Relaxed point defects in ZrN2Zn2O (P63mc)

Each is one defect in a periodic cell, named by the atoms that it adds and removes. Nearby atoms may have rearranged, and its site needn't be the most stable one. Unless it was free, the lattice is the bulk crystal's, which may come from another functional.

Zr in place of one O atom (N36O17Zn36Zr19, charge -3, atomic moments summing to 2 μB), loosely relaxed in r2SCAN:
108
Lattice="9.7971 0 0 4.8986 8.4846 0 0 0 15.8045" pbc="T T T"
Zr 3.294 0.058 0.047
Zr 6.58 0.057 0.048
Zr 4.944 2.873 0.022
Zr 3.323 5.735 0.086
Zr 6.557 5.736 0.087
Zr 9.834 5.704 0.056
N 3.286 1.953 0.984
N 6.578 1.955 0.968
N 9.816 1.957 0.954
N 4.925 4.746 1.015
N 8.183 4.747 0.987
N 11.46 4.75 0.992
N 6.54 7.588 1.014
N 9.83 7.605 1.013
N 13.104 7.588 1.009
Zn 3.283 1.955 2.945
Zn 6.548 1.953 2.931
Zn 9.81 1.957 2.913
Zn 4.915 4.778 2.973
Zn 8.173 4.785 2.95
Zn 11.447 4.782 2.954
Zn 6.544 7.613 2.968
Zn 9.814 7.614 2.966
Zn 13.082 7.61 2.963
O 1.64 1.015 3.645
O 4.916 1.015 3.645
O 8.183 1.012 3.64
O 3.28 3.834 3.646
O 6.547 3.83 3.643
O 9.807 3.832 3.631
O 4.913 6.663 3.667
O 8.177 6.668 3.657
O 11.447 6.665 3.656
Zn 1.633 0.984 5.574
Zn 4.892 0.965 5.588
Zn 8.151 0.984 5.57
Zn 3.278 3.825 5.577
Zn 6.504 3.826 5.572
Zn 9.786 3.826 5.556
Zn 4.887 6.65 5.598
Zn 8.178 6.682 5.597
Zn 11.405 6.667 5.591
N 8.146 4.781 6.45
N 11.439 4.776 6.448
N 3.277 1.932 6.472
N 6.51 1.933 6.467
N 9.79 1.93 6.455
N 4.896 4.772 6.489
N 6.528 7.6 6.501
N 9.798 7.606 6.49
N 13.05 7.595 6.496
Zr 8.123 2.872 7.826
Zr 11.409 2.867 7.84
Zr 9.763 0.024 7.899
Zr 3.172 0.074 7.944
Zr 6.538 0.055 7.914
Zr 4.869 2.852 7.92
Zr 9.767 5.644 7.873
Zr 6.504 5.684 7.92
Zr 13.026 5.683 7.922
N 8.157 6.633 8.843
N 4.883 0.999 8.866
N 3.261 3.817 8.874
N 6.515 3.816 8.868
N 9.776 3.843 8.874
N 4.886 6.622 8.871
N 11.423 6.623 8.862
N 8.149 0.998 9.04
N 1.595 0.997 9.075
Zr 9.759 2.119 10.116
Zn 4.87 0.789 10.803
Zn 3.228 3.625 10.847
Zn 6.568 3.623 10.844
Zn 8.281 6.296 10.764
Zn 11.285 6.272 10.775
Zn 4.894 6.44 10.841
Zn 7.889 0.474 11.025
Zn 1.824 0.508 11.087
O 3.351 1.765 11.586
O 6.4 1.761 11.578
O 4.896 4.545 11.551
O 8.18 4.541 11.645
O 6.659 7.071 11.584
O 12.917 7.056 11.565
O 9.792 7.404 11.564
O 11.416 4.528 11.665
Zn 9.8 3.451 12.461
Zn 9.695 1.133 12.708
Zn 3.253 1.881 13.488
Zn 6.573 1.878 13.476
Zn 4.909 4.714 13.461
Zn 7.956 4.924 13.509
Zn 11.648 4.902 13.533
Zn 13.102 7.532 13.45
Zn 6.502 7.575 13.46
Zn 9.81 7.575 13.483
N 3.3 3.782 14.439
N 6.525 3.787 14.432
N 8.18 0.943 14.486
N 1.673 0.951 14.522
N 4.914 0.96 14.453
N 9.82 3.967 14.478
N 4.911 6.577 14.464
N 8.153 6.674 14.481
N 11.462 6.673 14.47
Zr 8.229 2.891 15.722
Zr 9.845 0.11 15.763
Zr 1.664 2.881 15.755

Zr in place of one N atom (N35O18Zn36Zr19, charge +1, atomic moments summing to 1.4 μB), loosely relaxed in r2SCAN:
108
Lattice="9.7971 0 0 4.8986 8.4846 0 0 0 15.8045" pbc="T T T"
Zr 4.888 2.789 0.039
Zr 6.545 5.603 0.007
Zr 13.02 5.593 0.035
Zr 8.173 8.436 0.019
Zr 11.428 8.445 0.026
N 6.543 1.844 0.939
N 3.235 1.827 0.957
N 4.883 4.654 0.995
N 6.552 7.486 0.996
N 9.791 7.465 0.962
N 13.033 7.493 0.987
N 8.193 4.595 1.059
N 11.351 4.611 1.087
Zr 9.763 3.511 2.034
Zn 9.884 1.008 2.599
Zn 3.277 1.894 2.932
Zn 6.586 1.887 2.912
Zn 9.834 7.616 2.928
Zn 4.9 4.701 2.951
Zn 7.775 5.046 2.984
Zn 6.575 7.548 2.964
Zn 13.099 7.556 2.956
Zn 11.736 4.982 3.088
O 4.933 0.998 3.638
O 1.725 0.908 3.712
O 8.186 0.955 3.674
O 3.318 3.764 3.692
O 6.526 3.762 3.677
O 4.931 6.587 3.663
O 8.197 6.744 3.706
O 11.475 6.773 3.707
O 9.911 4.247 3.842
Zn 1.639 0.978 5.617
Zn 4.918 0.975 5.569
Zn 8.198 0.984 5.595
Zn 3.283 3.779 5.626
Zn 6.542 3.78 5.615
Zn 4.913 6.619 5.601
Zn 8.194 6.637 5.634
Zn 11.442 6.643 5.634
Zn 9.807 3.804 5.667
N 3.29 1.913 6.53
N 6.556 1.913 6.524
N 9.821 1.932 6.53
N 4.92 4.741 6.529
N 8.174 4.754 6.542
N 6.548 7.57 6.538
N 9.819 7.581 6.527
N 13.094 7.578 6.534
N 11.466 4.757 6.554
Zr 3.257 0.007 7.92
Zr 6.524 0.007 7.919
Zr 4.888 2.831 7.927
Zr 8.152 2.83 7.939
Zr 11.427 2.832 7.945
Zr 6.527 5.656 7.932
Zr 13.052 5.652 7.939
Zr 14.689 8.477 7.928
Zr 9.794 5.663 7.952
N 1.644 0.96 8.886
N 4.908 0.96 8.874
N 8.172 0.959 8.885
N 3.282 3.784 8.893
N 6.534 3.784 8.886
N 9.805 3.787 8.889
N 4.91 6.618 8.894
N 8.172 6.624 8.883
N 11.443 6.626 8.888
Zn 1.612 0.919 10.842
Zn 4.869 0.92 10.822
Zn 8.141 0.917 10.843
Zn 3.254 3.755 10.849
Zn 6.496 3.755 10.844
Zn 8.139 6.593 10.837
Zn 11.415 6.591 10.844
Zn 9.774 3.75 10.85
Zn 4.876 6.584 10.853
O 3.248 1.866 11.545
O 6.507 1.865 11.529
O 9.778 1.859 11.534
O 8.134 4.703 11.506
O 11.418 4.702 11.517
O 9.779 7.528 11.54
O 4.879 4.704 11.56
O 6.512 7.527 11.56
O 13.047 7.527 11.564
Zn 3.3 1.83 13.444
Zn 6.43 1.821 13.42
Zn 9.8 1.83 13.433
Zn 8.155 4.732 13.4
Zn 11.421 4.702 13.416
Zn 9.79 7.539 13.446
Zn 4.867 4.72 13.47
Zn 6.534 7.513 13.467
Zn 13.031 7.497 13.474
N 9.773 3.755 14.296
N 1.61 0.892 14.429
N 4.879 0.901 14.401
N 8.141 0.897 14.418
N 3.247 3.75 14.401
N 6.489 3.753 14.375
N 4.876 6.576 14.439
N 8.138 6.562 14.397
N 11.417 6.559 14.396
Zr 8.066 2.767 15.535
Zr 1.689 2.751 15.628
Zr 9.787 5.649 15.671
Zr 4.897 8.336 15.78

Zr in place of one N atom (N35O18Zn36Zr19, charge +3), loosely relaxed in r2SCAN:
108
Lattice="9.7971 0 0 4.8986 8.4846 0 0 0 15.8045" pbc="T T T"
Zr 3.261 0.068 0.033
Zr 6.57 0.068 0.037
Zr 4.915 2.876 0.014
Zr 6.522 5.729 0.017
Zr 9.805 5.735 0.006
Zr 13.098 5.727 0.008
N 11.441 4.772 0.949
N 3.222 1.927 0.98
N 6.576 1.927 0.983
N 4.898 4.768 0.988
N 8.168 4.779 0.963
N 9.799 7.607 0.974
N 6.379 7.718 1.015
N 13.222 7.723 1.018
Zr 9.819 0.639 2.091
Zn 3.292 1.879 2.942
Zn 6.529 1.863 2.946
Zn 8.175 4.611 2.9
Zn 11.444 4.615 2.893
Zn 6.641 7.171 2.908
Zn 12.977 7.176 2.915
Zn 9.803 7.522 2.941
Zn 4.915 4.607 2.951
O 1.52 0.943 3.578
O 4.903 0.919 3.645
O 8.293 0.921 3.576
O 3.263 3.732 3.65
O 6.557 3.72 3.651
O 9.809 3.904 3.728
O 4.909 6.51 3.656
O 8.234 6.514 3.674
O 11.376 6.517 3.669
Zn 9.799 2.123 4.407
Zn 1.813 0.803 5.583
Zn 7.986 0.797 5.581
Zn 4.9 0.93 5.582
Zn 3.281 3.777 5.572
Zn 6.519 3.775 5.573
Zn 9.8 4.284 5.61
Zn 4.901 6.566 5.585
Zn 8.172 6.63 5.607
Zn 11.427 6.629 5.604
N 9.807 1.865 6.382
N 3.281 1.881 6.483
N 6.533 1.88 6.481
N 4.905 4.703 6.513
N 8.137 4.754 6.537
N 11.471 4.754 6.532
N 6.543 7.522 6.501
N 9.805 7.548 6.548
N 13.067 7.518 6.497
Zr 4.872 2.817 7.9
Zr 8.135 2.819 7.869
Zr 11.403 2.817 7.858
Zr 6.507 5.636 7.912
Zr 13.041 5.638 7.918
Zr 14.673 8.454 7.892
Zr 9.771 5.667 8.02
Zr 8.148 8.473 7.966
Zr 11.4 8.474 7.962
N 1.606 0.958 8.832
N 8.175 0.954 8.833
N 9.79 3.744 8.842
N 3.243 3.75 8.846
N 6.534 3.751 8.849
N 4.89 0.947 8.888
N 4.892 6.604 8.851
N 8.141 6.603 8.902
N 11.434 6.601 8.9
Zn 1.63 0.98 10.802
Zn 8.156 0.975 10.803
Zn 3.259 3.783 10.816
Zn 6.53 3.781 10.819
Zn 9.792 3.803 10.805
Zn 4.893 6.6 10.818
Zn 4.896 0.966 10.857
Zn 8.179 6.605 10.854
Zn 11.402 6.6 10.854
O 3.261 1.909 11.527
O 6.531 1.908 11.533
O 9.791 1.921 11.471
O 4.896 4.718 11.524
O 6.531 7.563 11.464
O 13.051 7.559 11.47
O 8.161 4.725 11.556
O 11.425 4.721 11.557
O 9.793 7.565 11.574
Zn 9.793 2.068 13.35
Zn 6.722 7.518 13.329
Zn 12.894 7.517 13.34
Zn 3.29 1.922 13.435
Zn 6.507 1.913 13.441
Zn 4.896 4.702 13.436
Zn 8.16 4.761 13.462
Zn 11.427 4.765 13.463
Zn 9.805 7.615 13.486
N 1.65 0.991 14.294
N 8.141 0.978 14.323
N 4.893 6.557 14.325
N 4.893 0.997 14.441
N 9.791 3.796 14.443
N 8.166 6.637 14.432
N 11.429 6.637 14.436
N 3.255 3.8 14.455
N 6.533 3.796 14.453
Zr 4.919 8.476 15.2
Zr 8.134 2.937 15.75
Zr 11.481 2.929 15.747

Zr in place of one N atom (N35O18Zn36Zr19, charge +5), loosely relaxed in r2SCAN:
108
Lattice="9.7971 0 0 4.8986 8.4846 0 0 0 15.8045" pbc="T T T"
Zr 4.951 2.85 0.028
Zr 8.178 2.856 0.001
Zr 6.568 0.005 0.064
Zr 3.293 5.67 0.062
Zr 6.572 5.669 0.056
Zr 9.836 5.671 0.064
N 3.28 1.877 1.02
N 6.569 1.903 1.008
N 4.927 4.709 1.009
N 8.186 4.696 1.015
N 11.451 4.685 0.992
N 6.557 7.572 1.038
N 9.794 7.56 0.978
N 13.109 7.558 0.995
N 9.87 1.86 1.147
Zn 1.808 0.885 1.805
Zn 3.651 2.187 2.942
Zn 11.439 4.816 2.948
Zn 6.422 1.918 2.958
Zn 4.882 4.737 2.978
Zn 8.084 4.802 2.962
Zn 6.461 7.171 3.011
Zn 12.965 7.456 2.951
Zn 9.754 7.568 2.953
Zr 9.577 1.981 3.212
O 1.427 0.933 3.711
O 4.877 0.943 3.71
O 7.99 0.89 3.726
O 6.52 3.779 3.678
O 3.223 3.868 3.707
O 9.753 3.904 3.728
O 4.786 6.582 3.711
O 8.156 6.618 3.719
O 11.355 6.626 3.696
Zn 4.855 0.938 5.648
Zn 3.217 3.803 5.64
Zn 6.485 3.78 5.617
Zn 4.834 6.616 5.642
Zn 8.152 6.628 5.649
Zn 11.366 6.624 5.628
Zn 8.096 0.948 5.721
Zn 1.613 0.961 5.682
Zn 9.762 3.806 5.711
N 3.203 1.911 6.527
N 6.501 1.912 6.549
N 4.865 4.734 6.555
N 8.123 4.713 6.575
N 11.382 4.721 6.556
N 6.47 7.578 6.557
N 9.76 7.564 6.569
N 13.029 7.574 6.556
Zr 4.851 2.833 7.938
Zr 6.482 5.658 7.93
Zr 13.004 5.667 7.94
Zr 8.031 2.88 8.04
Zr 11.455 2.882 8.04
Zr 9.739 5.662 7.985
Zr 14.642 8.397 8.038
Zr 8.11 8.483 7.981
Zr 11.364 8.483 7.986
N 1.564 0.97 8.875
N 4.849 0.971 8.902
N 8.14 0.968 8.885
N 3.234 3.79 8.929
N 6.46 3.787 8.943
N 9.752 3.756 8.884
N 4.846 6.586 8.936
N 8.107 6.608 8.902
N 11.396 6.605 8.905
Zn 1.62 0.947 10.856
Zn 4.898 0.947 10.867
Zn 8.157 0.946 10.863
Zn 3.266 3.79 10.904
Zn 6.518 3.771 10.92
Zn 9.787 3.768 10.866
Zn 4.88 6.589 10.906
Zn 8.156 6.593 10.869
Zn 11.427 6.601 10.862
O 3.256 1.891 11.539
O 6.522 7.545 11.546
O 6.53 1.882 11.584
O 9.789 1.888 11.556
O 4.894 4.718 11.61
O 8.163 4.714 11.583
O 11.416 4.72 11.568
O 9.791 7.542 11.551
O 13.05 7.549 11.577
Zn 3.297 1.899 13.424
Zn 9.802 1.89 13.443
Zn 6.544 7.524 13.433
Zn 9.884 7.498 13.435
Zn 6.549 1.869 13.481
Zn 4.913 4.722 13.508
Zn 8.188 4.72 13.483
Zn 11.439 4.778 13.457
Zn 13.025 7.524 13.467
N 1.643 0.942 14.421
N 4.919 0.94 14.428
N 3.277 3.765 14.45
N 8.179 6.591 14.44
N 8.185 0.943 14.469
N 6.558 3.765 14.501
N 9.816 3.759 14.462
N 4.914 6.605 14.471
N 11.447 6.595 14.469
Zr 8.281 8.451 15.606
Zr 1.684 2.914 15.656
Zr 4.879 8.45 15.663

Zr in place of one N atom (N35O18Zn36Zr19, charge +7), relaxed in r2SCAN:
108
Lattice="9.7971 0 0 4.8986 8.4846 0 0 0 15.8045" pbc="T T T"
Zr 4.948 2.832 0.027
Zr 6.574 5.647 0.027
Zr 3.3 5.655 0.044
Zr 9.844 5.657 0.064
Zr 11.471 8.471 0.062
N 3.27 1.853 1.034
N 6.588 1.893 0.997
N 4.936 4.695 1.005
N 8.188 4.666 1.001
N 11.459 4.667 0.984
N 9.802 7.544 0.986
N 13.121 7.545 0.982
N 6.562 7.561 1.038
N 9.881 1.842 1.102
Zn 1.805 0.848 1.868
Zn 6.374 1.943 2.916
Zn 3.646 2.22 2.92
Zn 8.056 4.843 2.917
Zn 11.481 4.847 2.911
Zn 6.446 7.058 2.926
Zn 12.976 7.441 2.911
Zn 9.755 7.582 2.945
Zn 4.882 4.732 2.959
Zr 9.498 2.06 3.081
O 7.98 0.907 3.709
O 4.857 0.96 3.737
O 6.533 3.785 3.678
O 3.233 3.891 3.717
O 9.742 3.949 3.712
O 4.787 6.583 3.717
O 8.143 6.643 3.741
O 11.361 6.644 3.724
O 1.337 1.138 3.763
Zn 2.001 0.747 5.509
Zn 7.668 0.699 5.575
Zn 3.241 3.822 5.632
Zn 6.473 3.808 5.602
Zn 9.767 4.326 5.571
Zn 4.845 6.605 5.634
Zn 4.848 0.941 5.669
Zn 11.372 6.637 5.651
Zn 8.146 6.652 5.67
N 3.205 1.934 6.545
N 6.512 1.938 6.571
N 4.873 4.744 6.582
N 8.123 4.718 6.579
N 11.404 4.725 6.577
N 6.469 7.597 6.551
N 9.768 7.573 6.611
N 13.049 7.574 6.581
Zr 6.478 5.658 7.947
Zr 4.846 2.835 7.952
Zr 13.005 5.665 7.96
Zr 3.213 0.002 8.056
Zr 6.461 0 8.081
Zr 1.683 2.897 8.063
Zr 8.003 2.893 8.058
Zr 9.737 5.675 8.08
Zr 4.84 8.373 8.053
N 1.548 0.982 8.863
N 4.847 0.99 8.94
N 8.157 0.98 8.876
N 9.752 3.74 8.871
N 3.235 3.793 8.947
N 4.859 6.596 8.949
N 8.095 6.609 8.939
N 11.41 6.6 8.948
N 6.471 3.799 8.955
Zn 1.613 0.94 10.866
Zn 4.894 0.943 10.927
Zn 8.164 0.944 10.876
Zn 3.265 3.776 10.938
Zn 6.521 3.766 10.949
Zn 9.787 3.759 10.875
Zn 4.881 6.584 10.938
Zn 8.149 6.588 10.926
Zn 11.428 6.591 10.925
O 3.246 1.879 11.54
O 9.79 1.883 11.537
O 6.517 7.545 11.545
O 6.536 1.876 11.578
O 4.894 4.71 11.601
O 8.167 4.702 11.577
O 11.413 4.704 11.568
O 9.789 7.535 11.569
O 13.054 7.549 11.572
Zn 3.295 1.883 13.43
Zn 9.815 1.878 13.425
Zn 6.555 7.512 13.435
Zn 6.543 1.842 13.478
Zn 4.915 4.701 13.504
Zn 8.209 4.722 13.477
Zn 11.442 4.753 13.463
Zn 9.889 7.486 13.458
Zn 13.029 7.508 13.467
N 1.65 0.926 14.416
N 4.921 0.927 14.434
N 3.287 3.746 14.45
N 9.823 3.745 14.448
N 8.186 6.579 14.444
N 8.19 0.926 14.453
N 6.561 3.751 14.487
N 4.925 6.585 14.461
N 11.454 6.577 14.469
Zr 4.887 8.437 15.642
Zr 8.282 8.44 15.617
Zr 8.168 2.845 15.735
Zr 1.684 2.889 15.652

Zr in place of one N atom (N35O18Zn36Zr19, charge -1, atomic moments summing to 1.4 μB), loosely relaxed in r2SCAN:
108
Lattice="9.7971 0 0 4.8986 8.4846 0 0 0 15.8045" pbc="T T T"
Zr 4.935 2.803 0.019
Zr 6.612 5.594 0.002
Zr 4.934 8.392 0.056
N 3.261 1.824 0.935
N 6.557 1.818 0.943
N 4.905 4.627 0.985
N 6.608 7.486 0.961
N 9.816 7.47 0.958
N 13.02 7.477 0.963
N 8.185 4.593 1.105
N 11.462 4.596 1.089
Zr 9.843 3.523 2.036
Zn 9.77 1.008 2.634
Zn 3.255 1.896 2.891
Zn 6.556 1.906 2.898
Zn 4.908 4.686 2.914
Zn 6.502 7.583 2.912
Zn 9.792 7.622 2.908
Zn 13.073 7.556 2.915
Zn 7.842 5.016 3.039
Zn 11.846 5.051 2.969
O 4.902 1.002 3.646
O 8.079 0.921 3.721
O 1.697 0.965 3.713
O 3.293 3.764 3.698
O 6.497 3.767 3.702
O 4.892 6.562 3.669
O 8.124 6.798 3.704
O 11.444 6.763 3.706
O 9.692 4.326 3.849
Zn 1.631 0.977 5.605
Zn 4.899 0.974 5.563
Zn 8.165 0.975 5.612
Zn 3.268 3.779 5.617
Zn 6.525 3.779 5.619
Zn 9.794 3.799 5.643
Zn 4.899 6.615 5.59
Zn 8.17 6.64 5.615
Zn 11.421 6.634 5.62
N 3.273 1.914 6.546
N 6.531 1.914 6.548
N 9.799 1.934 6.534
N 4.9 4.741 6.546
N 11.441 4.751 6.55
N 6.526 7.573 6.55
N 9.8 7.578 6.535
N 8.147 4.76 6.565
N 13.072 7.568 6.551
Zr 3.24 0.006 7.927
Zr 6.501 0.005 7.93
Zr 4.871 2.827 7.938
Zr 8.133 2.832 7.946
Zr 11.408 2.833 7.944
Zr 6.509 5.653 7.94
Zr 9.768 5.661 7.95
Zr 13.032 5.653 7.94
Zr 14.671 8.478 7.929
N 1.624 0.961 8.889
N 4.888 0.957 8.889
N 8.154 0.959 8.889
N 3.26 3.783 8.898
N 6.517 3.784 8.898
N 9.788 3.787 8.894
N 4.886 6.619 8.895
N 8.153 6.624 8.891
N 11.42 6.622 8.89
Zn 1.617 0.922 10.86
Zn 4.885 0.915 10.853
Zn 8.153 0.924 10.86
Zn 3.274 3.758 10.867
Zn 6.506 3.751 10.866
Zn 9.784 3.752 10.867
Zn 4.891 6.59 10.865
Zn 8.144 6.591 10.861
Zn 11.429 6.595 10.861
O 3.257 1.867 11.526
O 6.518 1.865 11.534
O 9.786 1.863 11.543
O 8.144 4.7 11.509
O 11.429 4.701 11.506
O 9.787 7.521 11.532
O 4.894 4.711 11.551
O 6.519 7.53 11.552
O 13.061 7.531 11.55
Zn 3.329 1.826 13.44
Zn 8.17 4.712 13.426
Zn 11.437 4.72 13.422
Zn 6.501 1.823 13.453
Zn 9.811 1.805 13.469
Zn 4.911 4.714 13.481
Zn 6.529 7.504 13.488
Zn 9.807 7.493 13.462
Zn 13.088 7.507 13.483
N 3.283 3.739 14.348
N 9.802 3.751 14.279
N 11.455 6.568 14.349
N 1.655 0.889 14.387
N 4.907 0.886 14.365
N 8.165 0.889 14.397
N 6.527 3.731 14.364
N 4.905 6.576 14.427
N 8.155 6.556 14.359
Zr 1.712 2.763 15.602
Zr 8.149 2.766 15.624
Zr 9.821 5.604 15.726
Zr 3.25 5.602 15.779
Zr 8.203 8.434 15.787
Zr 11.453 8.433 15.787

Zr in place of one N atom (N35O18Zn36Zr19, charge -3), loosely relaxed in r2SCAN:
108
Lattice="9.7971 0 0 4.8986 8.4846 0 0 0 15.8045" pbc="T T T"
Zr 4.977 2.782 0.006
N 3.292 1.811 0.924
N 6.619 7.485 0.94
N 6.556 1.79 0.956
N 4.941 4.613 0.971
N 9.838 7.469 0.96
N 13.05 7.472 0.966
N 11.523 4.596 1.077
N 8.23 4.655 1.182
Zr 9.884 3.638 2.119
Zn 9.587 1.117 2.483
Zn 3.211 1.913 2.866
Zn 6.523 1.916 2.897
Zn 4.905 4.704 2.89
Zn 11.945 5.121 2.898
Zn 9.738 7.622 2.897
Zn 13.045 7.557 2.912
Zn 6.41 7.692 2.874
Zn 7.78 5.07 3.058
O 8.006 0.88 3.738
O 4.855 1.009 3.655
O 1.585 1.077 3.676
O 3.292 3.773 3.708
O 6.452 3.769 3.724
O 4.865 6.572 3.675
O 11.403 6.762 3.714
O 8.033 6.889 3.706
O 9.504 4.421 3.959
Zn 1.605 0.982 5.566
Zn 4.881 0.976 5.558
Zn 8.154 0.969 5.607
Zn 3.258 3.782 5.613
Zn 6.515 3.783 5.625
Zn 4.889 6.616 5.584
Zn 8.158 6.63 5.595
Zn 11.39 6.613 5.614
Zn 9.77 3.774 5.659
N 9.78 7.576 6.543
N 3.25 1.912 6.552
N 6.515 1.912 6.561
N 9.776 1.924 6.55
N 4.884 4.741 6.562
N 11.424 4.742 6.568
N 8.121 4.764 6.613
N 6.509 7.58 6.556
N 13.053 7.56 6.563
Zr 3.221 0.005 7.922
Zr 6.489 0 7.929
Zr 4.856 2.823 7.941
Zr 11.397 2.831 7.946
Zr 13.019 5.656 7.942
Zr 14.657 8.476 7.929
Zr 8.116 2.83 7.958
Zr 6.495 5.649 7.95
Zr 9.746 5.654 7.96
N 1.61 0.959 8.891
N 4.873 0.953 8.892
N 8.137 0.956 8.894
N 3.245 3.782 8.902
N 6.493 3.781 8.908
N 9.774 3.782 8.905
N 4.868 6.621 8.899
N 8.137 6.63 8.897
N 11.403 6.62 8.892
Zn 1.656 0.918 10.869
Zn 4.927 0.916 10.869
Zn 8.18 0.922 10.869
Zn 3.294 3.749 10.876
Zn 6.519 3.748 10.88
Zn 9.804 3.738 10.889
Zn 4.918 6.584 10.872
Zn 8.179 6.585 10.872
Zn 11.453 6.585 10.867
O 9.815 1.846 11.534
O 3.289 1.86 11.523
O 6.55 1.864 11.544
O 4.91 4.707 11.543
O 8.159 4.694 11.5
O 11.45 4.694 11.492
O 6.547 7.522 11.535
O 9.815 7.517 11.528
O 13.082 7.524 11.533
Zn 8.186 4.664 13.44
Zn 11.453 4.685 13.422
Zn 3.349 1.822 13.459
Zn 6.577 1.824 13.493
Zn 9.823 1.788 13.482
Zn 4.95 4.707 13.491
Zn 6.576 7.483 13.483
Zn 9.834 7.472 13.478
Zn 13.101 7.488 13.475
N 9.817 3.72 14.225
N 4.943 0.874 14.342
N 3.314 3.733 14.311
N 8.185 6.532 14.343
N 11.483 6.545 14.324
N 1.683 0.867 14.356
N 8.199 0.857 14.384
N 6.558 3.716 14.364
N 4.939 6.57 14.388
Zr 1.721 2.775 15.617
Zr 8.256 2.772 15.742
Zr 9.862 5.549 15.722
Zr 3.266 5.568 15.739
Zr 6.677 5.545 15.8
Zr 4.958 8.341 15.776
Zr 8.231 8.419 15.785
Zr 11.477 8.417 15.789

Zr in place of one N atom (N35O18Zn36Zr19, charge +2, atomic moments summing to 2 μB), loosely relaxed in r2SCAN:
108
Lattice="9.7971 0 0 4.8986 8.4846 0 0 0 15.8045" pbc="T T T"
Zr 3.239 5.581 0.05
Zr 6.581 5.585 0.049
Zr 8.178 8.437 0.045
Zr 11.446 8.441 0.045
Zr 4.911 2.779 0.065
N 3.234 1.837 0.955
N 6.56 1.835 0.956
N 4.901 4.651 1.002
N 6.522 7.489 0.991
N 9.802 7.471 0.977
N 13.079 7.491 0.985
N 8.227 4.59 1.084
N 11.375 4.596 1.084
Zr 9.805 3.515 2.033
Zn 9.811 1.005 2.525
Zn 3.244 1.897 2.941
Zn 6.569 1.895 2.943
Zn 4.905 4.7 2.966
Zn 6.541 7.54 2.968
Zn 13.071 7.535 2.964
Zn 9.804 7.635 2.954
Zn 7.858 5.015 3.082
Zn 11.739 5.007 3.097
O 4.905 1.016 3.636
O 1.645 0.935 3.66
O 8.173 0.935 3.654
O 3.292 3.77 3.682
O 6.522 3.769 3.679
O 4.906 6.589 3.656
O 8.168 6.775 3.709
O 11.441 6.779 3.708
O 9.813 4.281 3.828
Zn 1.622 0.98 5.588
Zn 4.906 0.981 5.572
Zn 8.192 0.982 5.585
Zn 3.276 3.782 5.623
Zn 6.532 3.783 5.622
Zn 4.904 6.622 5.6
Zn 8.179 6.648 5.64
Zn 11.431 6.648 5.639
Zn 9.801 3.806 5.666
N 3.274 1.913 6.515
N 6.549 1.913 6.513
N 9.809 1.936 6.516
N 4.91 4.745 6.523
N 8.162 4.762 6.537
N 11.454 4.76 6.536
N 6.534 7.58 6.526
N 9.809 7.587 6.523
N 13.084 7.58 6.525
Zr 3.247 0.012 7.914
Zr 6.514 0.012 7.914
Zr 4.881 2.833 7.924
Zr 8.142 2.833 7.933
Zr 11.417 2.834 7.934
Zr 6.517 5.658 7.931
Zr 9.781 5.667 7.945
Zr 13.044 5.657 7.934
Zr 14.679 8.481 7.92
N 1.633 0.965 8.878
N 4.897 0.964 8.872
N 8.162 0.963 8.878
N 3.272 3.787 8.888
N 6.524 3.787 8.887
N 9.796 3.79 8.881
N 4.898 6.622 8.892
N 8.161 6.628 8.881
N 11.432 6.628 8.882
Zn 1.619 0.921 10.828
Zn 4.879 0.918 10.814
Zn 8.145 0.919 10.829
Zn 3.267 3.76 10.84
Zn 6.507 3.756 10.841
Zn 9.784 3.753 10.834
Zn 4.887 6.583 10.847
Zn 8.154 6.593 10.828
Zn 11.422 6.593 10.831
O 3.256 1.867 11.539
O 6.515 1.865 11.54
O 9.784 1.862 11.525
O 8.147 4.704 11.522
O 11.426 4.703 11.521
O 4.891 4.704 11.579
O 6.524 7.528 11.561
O 9.789 7.529 11.551
O 13.056 7.528 11.564
Zn 3.347 1.813 13.423
Zn 6.447 1.81 13.425
Zn 9.798 1.832 13.412
Zn 8.173 4.718 13.409
Zn 11.418 4.712 13.409
Zn 4.892 4.699 13.481
Zn 6.58 7.494 13.454
Zn 9.798 7.536 13.451
Zn 13.017 7.486 13.458
N 9.789 3.728 14.337
N 1.61 0.894 14.436
N 4.894 0.892 14.426
N 8.177 0.89 14.439
N 3.266 3.743 14.408
N 6.518 3.734 14.411
N 4.895 6.559 14.447
N 8.155 6.554 14.421
N 11.431 6.55 14.413
Zr 1.739 2.763 15.579
Zr 8.08 2.767 15.567
Zr 9.808 5.665 15.691
Zr 4.912 8.29 15.685
